Relaxed structures: Pm-3m PdCu3(111) on R-3m B6O(10-11)

1 cell of PdCu3(111) on 1 of B6O(10-11), with [1-10] along [1-10-1]; the film is strained by +3.6% and −2.6% in the plane and −0.1% along its normal. The learned potential PET-MAD placed the film on the substrate, for up to three pairs of terminations. DFT then relaxed up to 6 Å on each side of the interface, with the rest of the substrate held and the rest of the film rigid, and the same atoms of each slab alone.

The interface (48 B, 18 Cu, 8 O and 6 Pd atoms), relaxed in r2SCAN+rVV10:
80
Lattice="5.1304 0 0 2.3172 4.5773 0 0 0 43.2" pbc="T T F"
O 0.652 0.4 7.423
B 3.692 2.268 7.727
B 5.06 3.11 7.734
B 5.157 1.421 8.141
B 3.598 3.957 8.14
B 3.585 1.151 9.038
B 2.647 2.678 9.038
B 6.117 2.707 9.026
B 5.177 4.234 9.026
B 5.107 1.477 9.911
B 3.625 3.888 9.912
B 5.121 3.147 10.431
B 3.6 2.213 10.467
O 0.68 0.417 10.679
O 5.762 3.542 11.72
B 2.858 1.757 11.914
B 1.319 0.811 11.956
B 2.819 0.076 12.489
B 1.341 2.481 12.489
B 3.791 1.285 13.356
B 5.478 1.258 13.375
B 2.858 2.801 13.356
B 3.597 4.319 13.375
B 2.798 0.062 14.242
B 1.319 2.468 14.242
B 1.28 0.787 14.816
B 2.819 1.733 14.775
O 5.824 3.579 15.01
O 3.445 2.117 16.07
B 0.541 0.333 16.265
B 6.45 3.964 16.306
B 4.154 1.057 16.839
B 2.819 3.229 16.839
B 5.672 1.377 17.706
B 6.41 2.895 17.725
B 3.791 4.438 17.706
B 5.478 4.412 17.725
B 4.132 1.044 18.592
B 2.797 3.215 18.592
B 0.502 0.309 19.125
B 6.41 3.94 19.166
O 3.507 2.155 19.361
O 1.13 0.699 20.412
B 5.677 3.489 20.619
B 4.132 2.542 20.653
B 5.63 1.812 21.18
B 4.158 4.212 21.17
B 4.09 1.479 22.076
B 3.159 2.988 22.066
B 6.604 3.02 22.066
B 5.682 4.538 22.063
B 5.632 1.784 22.93
B 4.134 4.231 22.897
B 4.12 2.561 23.496
B 5.638 3.482 23.51
O 1.168 0.712 23.607
Cu 3.963 0.223 25.239
Pd 2.622 2.522 25.206
Cu 5.153 2.641 25.433
Cu 1.396 0.26 25.507
Cu 2.677 1.103 27.423
Cu 6.443 3.36 27.401
Pd 5.21 1.093 27.461
Cu 3.823 3.358 27.452
Cu 1.43 1.892 29.521
Cu 3.983 1.896 29.546
Cu 2.595 4.176 29.535
Pd 5.168 4.176 29.512
Cu 1.575 0.407 31.617
Cu 4.144 0.407 31.619
Pd 2.736 2.695 31.629
Cu 5.3 2.694 31.618
Cu 2.89 1.201 33.708
Pd 5.453 1.214 33.708
Cu 4.055 3.508 33.705
Cu 6.601 3.511 33.708
Cu 1.646 2.028 35.757
Cu 4.161 2.05 35.762
Cu 2.801 4.263 35.764
Pd 5.365 4.313 35.818

The strained slab of Pm-3m PdCu3(111) alone (18 Cu and 6 Pd atoms), relaxed in r2SCAN+rVV10:
24
Lattice="5.1304 0 0 2.3172 4.5773 0 0 0 24" pbc="T T F"
Cu 1.413 0.261 6.813
Cu 3.931 0.281 6.823
Pd 2.529 2.574 6.761
Cu 5.092 2.624 6.815
Cu 2.69 1.112 8.87
Pd 5.257 1.097 8.873
Cu 3.844 3.381 8.875
Cu 6.428 3.377 8.871
Pd 5.17 4.194 10.947
Cu 1.443 1.903 10.961
Cu 4.006 1.907 10.961
Cu 2.603 4.193 10.961
Cu 1.589 0.422 13.038
Cu 4.158 0.422 13.04
Cu 5.314 2.709 13.039
Pd 2.75 2.71 13.05
Cu 2.904 1.216 15.129
Pd 5.467 1.229 15.13
Cu 4.069 3.523 15.127
Cu 6.616 3.526 15.129
Cu 1.66 2.043 17.178
Cu 4.175 2.064 17.183
Cu 2.816 4.278 17.186
Pd 5.379 4.328 17.239
